Computed properties of CaRuSi3 (Cmmm)

CaRuSi3 was built from CaNiSi3 (Cmmm; itself a constructed crystal) by replacing Ni by Ru.

Method
r2SCAN: meta-GGA DFT (our DFT code), gave the structure
HSE06: hybrid DFT (our DFT code), relaxed for itself
PBEsol: plane-wave DFT (our DFT code), relaxed for itself

Computing times, on virtual CPUs of a shared AMD EPYC server
Method | k-points | One run
r2SCAN (our DFT code) | 8×8×8 | 90 s on 1 CPU
r2SCAN (VASP) | 8×8×8 | not given
PBEsol (our DFT code) | 8×8×8 | 64 s on 1 CPU
r2SCAN (our DFT code, second run) | 8×8×8 | 76 s on 1 CPU
HSE06 (our DFT code) | 8×8×8 | 48 s on 12 CPUs
PBEsol+DMFT (w2dynamics) | 10×8×10 | not given
One run is the wall time to compute the 10-atom cell from scratch, at fixed geometry with those k-points, plus any analysis of its bands, orbitals and charges, which differs between methods. DMFT's k-points and times are for primitive cells, which can have fewer atoms, and one run covers its bands and all the iterations of its loop.

A machine-learned potential finds that this structure, once disturbed, distorts and gains at least 11 meV per atom. HSE06 tends to make a metal's bands too wide and its moments too large, so a GGA is often nearer to measurement. The density of states is a broadened average over interpolated bands, and can be 20% or more from the value at the Fermi level itself.

Structure
The crystal is orthorhombic (Cmmm). Its primitive cell in fractional coordinates:
a, b, c = 3.927, 4.207, 11.167 Å; α, β, γ = 90°, 79.87°, 90°
Si 0.4461 0 0.1079
Si 0.5539 0 0.8921
Si 0.0533 0.5 0.8935
Si 0.9467 0.5 0.1065
Si 0.2824 0.5 0.4351
Si 0.7176 0.5 0.5649
Ca 0.1705 0 0.6591
Ca 0.8295 0 0.3409
Ru 0.3924 0.5 0.2152
Ru 0.6076 0.5 0.7848

Properties
Property | r2SCAN | HSE06 | PBEsol
Formation energy (eV/atom) | −0.451 | −0.456 | −0.468
Volume per atom (Å³) | 18.16 | 17.97 | 17.81
Bulk modulus (GPa) | n/a | n/a | 107
Density of states at E_F (states/eV per atom) | 0.44 | 0.36 | 0.47
Shear modulus (GPa) | n/a | n/a | 51
Debye temperature from elasticity (K) | n/a | n/a | 444

It has no band gap in r2SCAN, and the states at the Fermi level are mainly Si p and Ru d. It has none in HSE06 either. Dynamical mean-field theory (PBEsol+DMFT in w2dynamics; U = 4.7 eV and J = 0.62 eV on Ru d) describes the paramagnet at 600 K. Such results depend on U and J. The paramagnet is a Fermi liquid. It has a mass enhancement of 1.1 and no large unscreened d moment.

Stability
At 0 K, PBEsol finds no imaginary vibration at the zone centre, though the machine-learned potential PET-OMat-S finds it unstable, with imaginary vibration in a supercell of 40 atoms (down to 148i cm⁻¹).